Relaxed crystal structures

Sb10Se3 (R-3m), relaxed in r2SCAN+D4:
{"group": "R-3m", "cell": {"a": 4.228, "c": 74.787}, "sites": [["Sb", "6c", 0, 0, 0.0762], ["Sb", "6c", 0, 0, 0.1505], ["Sb", "6c", 0, 0, 0.2363], ["Sb", "6c", 0, 0, 0.3098], ["Sb", "6c", 0, 0, 0.4631], ["Se", "3a", 0, 0, 0], ["Se", "6c", 0, 0, 0.3763]]}

As10Se3 (R-3m), relaxed in r2SCAN+D4:
{"group": "R-3m", "cell": {"a": 3.743, "c": 72.914}, "sites": [["As", "6c", 0, 0, 0.0831], ["As", "6c", 0, 0, 0.1506], ["As", "6c", 0, 0, 0.2324], ["As", "6c", 0, 0, 0.3093], ["As", "6c", 0, 0, 0.4663], ["Se", "3a", 0, 0, 0], ["Se", "6c", 0, 0, 0.3774]]}

Bi10Se3 (R-3m), relaxed in r2SCAN+D4:
{"group": "R-3m", "cell": {"a": 4.389, "c": 77.558}, "sites": [["Bi", "6c", 0, 0, 0.0729], ["Bi", "6c", 0, 0, 0.1498], ["Bi", "6c", 0, 0, 0.2389], ["Bi", "6c", 0, 0, 0.3104], ["Bi", "6c", 0, 0, 0.4617], ["Se", "3a", 0, 0, 0], ["Se", "6c", 0, 0, 0.3749]]}

Bi10Se3 (R-3m), relaxed in rev-vdW-DF2:
{"group": "R-3m", "cell": {"a": 4.427, "c": 75.855}, "sites": [["Bi", "6c", 0, 0, 0.0725], ["Bi", "6c", 0, 0, 0.1502], ["Bi", "6c", 0, 0, 0.2385], ["Bi", "6c", 0, 0, 0.3101], ["Bi", "6c", 0, 0, 0.4612], ["Se", "3a", 0, 0, 0], ["Se", "6c", 0, 0, 0.3759]]}

Sb10S3 (R-3m), relaxed in r2SCAN+D4:
{"group": "R-3m", "cell": {"a": 4.179, "c": 73.285}, "sites": [["Sb", "6c", 0, 0, 0.0729], ["Sb", "6c", 0, 0, 0.1498], ["Sb", "6c", 0, 0, 0.239], ["Sb", "6c", 0, 0, 0.3111], ["Sb", "6c", 0, 0, 0.4618], ["S", "3a", 0, 0, 0], ["S", "6c", 0, 0, 0.3733]]}

Sb10Te3 (R-3m), relaxed in r2SCAN+D4:
{"group": "R-3m", "cell": {"a": 4.318, "c": 76.414}, "sites": [["Sb", "6c", 0, 0, 0.0814], ["Sb", "6c", 0, 0, 0.1515], ["Sb", "6c", 0, 0, 0.2321], ["Sb", "6c", 0, 0, 0.3077], ["Sb", "6c", 0, 0, 0.4651], ["Te", "3a", 0, 0, 0], ["Te", "6c", 0, 0, 0.381]]}
